Relaxed structures: Zn0.125Cd0.875Se/Zn0.3125Cd0.6875S0.5625Se0.375Te0.0625 on Zn0.25Cd0.75Se(001)

Each layer is strained to the substrate's lattice, and an alloy is one quasirandom cell.

Bulk Zn0.3125Cd0.6875S0.5625Se0.375Te0.0625, strained in its (001) plane (11 Cd, 9 S, 6 Se, 1 Te and 5 Zn atoms), relaxed in r2SCAN+rVV10:
32
Lattice="8.4825 0 0 0 8.4825 0 0 0 11.2447" pbc="T T T"
Cd 4.168 0.037 0.626
Cd 4.231 4.206 0.562
Cd 0.026 4.347 0.74
Cd 0.091 8.369 0.799
Se 6.33 8.428 2.144
S 2.161 0.078 2.239
Se 6.317 4.297 2.19
Se 2.172 4.161 2.273
Zn 2.097 2.025 3.56
Cd 6.398 2.103 3.629
Cd 2.106 6.441 3.699
Cd 6.379 6.387 3.787
Se 4.119 1.988 4.968
Se 0.131 2.104 5.067
S 4.227 6.503 5.101
S 0.011 6.384 5.203
Cd 4.187 4.271 6.295
Zn 0.056 4.275 6.357
Zn 4.231 8.449 6.366
Zn 8.481 8.461 6.397
S 2.132 8.438 7.513
S 6.33 0.08 7.567
S 2.018 4.291 7.613
Se 6.443 4.163 7.675
Zn 6.236 2.016 8.923
Cd 2.242 2.095 8.871
Cd 2.102 6.398 9.028
Cd 6.365 6.456 9.073
S 4.341 2.097 10.323
Te 8.401 2.085 10.387
S 0.019 6.385 10.481
S 4.208 6.383 10.458

A superlattice of the two layers (38 Cd, 12 S, 35 Se, 1 Te and 10 Zn atoms), relaxed in r2SCAN:
96
Lattice="8.4825 0 0 0 8.4825 0 0 0 35.2989" pbc="T T T"
Cd 0.025 4.244 0.799
Zn 0.024 8.451 0.834
Cd 4.262 0.005 0.907
Cd 4.246 4.209 0.862
Se 6.508 0.111 2.314
Se 2.011 8.469 2.279
Se 6.394 4.112 2.39
Se 2.115 4.242 2.376
Zn 6.408 2.095 3.805
Cd 6.392 6.374 3.779
Cd 2.111 2.086 3.864
Cd 2.108 6.387 3.874
Se 4.382 2.105 5.238
Se 8.369 2.119 5.293
Se 4.274 6.359 5.357
Se 8.465 6.355 5.4
Cd 4.267 0.027 6.872
Cd 8.464 0.027 6.892
Cd 4.272 4.198 6.881
Cd 8.468 4.206 6.906
Se 2.127 0.01 8.42
Se 6.36 0.002 8.457
Se 2.125 4.237 8.45
Se 6.37 4.24 8.49
Cd 2.087 2.109 10.014
Cd 6.39 2.104 10.023
Cd 2.088 6.383 10.021
Cd 6.383 6.381 10.027
Se 4.241 2.126 11.521
Se 8.477 2.022 11.626
Se 4.244 6.367 11.553
Se 8.465 6.484 11.649
Cd 4.277 0.023 13.093
Zn 8.449 0.028 13.065
Cd 4.289 4.23 13.085
Cd 8.433 4.242 13.072
Se 2.002 0.014 14.442
Se 6.478 0.112 14.578
Se 2.118 4.248 14.55
Se 6.362 4.151 14.711
Cd 2.087 2.099 16.05
Cd 2.098 6.404 16.029
Zn 6.38 2.094 16.067
Cd 6.37 6.415 16.105
Se 4.331 2.09 17.466
Se 8.373 2.129 17.506
Se 0.029 6.372 17.638
Se 4.198 6.405 17.61
Cd 0.06 0.059 19.115
Cd 0.01 4.205 19.127
Cd 4.203 4.202 19.068
Cd 4.156 0.059 19.162
Se 6.334 4.275 20.623
Se 6.37 8.47 20.578
S 2.082 0.117 20.659
Se 2.118 4.139 20.717
Zn 2.078 2.025 22.023
Cd 6.387 2.112 22.104
Cd 2.059 6.454 22.09
Cd 6.4 6.396 22.177
Se 4.102 1.991 23.413
Se 0.121 2.105 23.528
S 4.216 6.513 23.461
S 0.001 6.383 23.635
Cd 4.186 4.3 24.701
Zn 0.056 4.282 24.794
Zn 4.223 8.43 24.776
Zn 8.477 8.453 24.827
S 2.133 8.429 25.933
S 6.318 0.07 25.986
S 2.024 4.296 26.034
Se 6.435 4.164 26.095
Zn 6.233 2.011 27.334
Cd 2.238 2.094 27.283
Cd 2.099 6.398 27.454
Cd 6.364 6.451 27.497
S 4.34 2.1 28.734
Te 8.398 2.067 28.802
S 0.019 6.4 28.901
S 4.208 6.371 28.875
Cd 4.238 4.201 30.234
Cd 4.174 0.034 30.261
Cd 0.03 4.346 30.371
Cd 0.104 8.369 30.491
Se 6.34 4.299 31.841
Se 6.317 8.41 31.797
S 2.197 0.059 31.906
Se 2.16 4.157 31.917
Zn 2.119 2.023 33.196
Cd 6.401 2.094 33.255
Cd 2.151 6.417 33.373
Cd 6.358 6.381 33.452
Se 4.132 2.094 34.606
Se 0.142 1.98 34.682
S 4.241 6.357 34.822
S 0.022 6.49 34.83
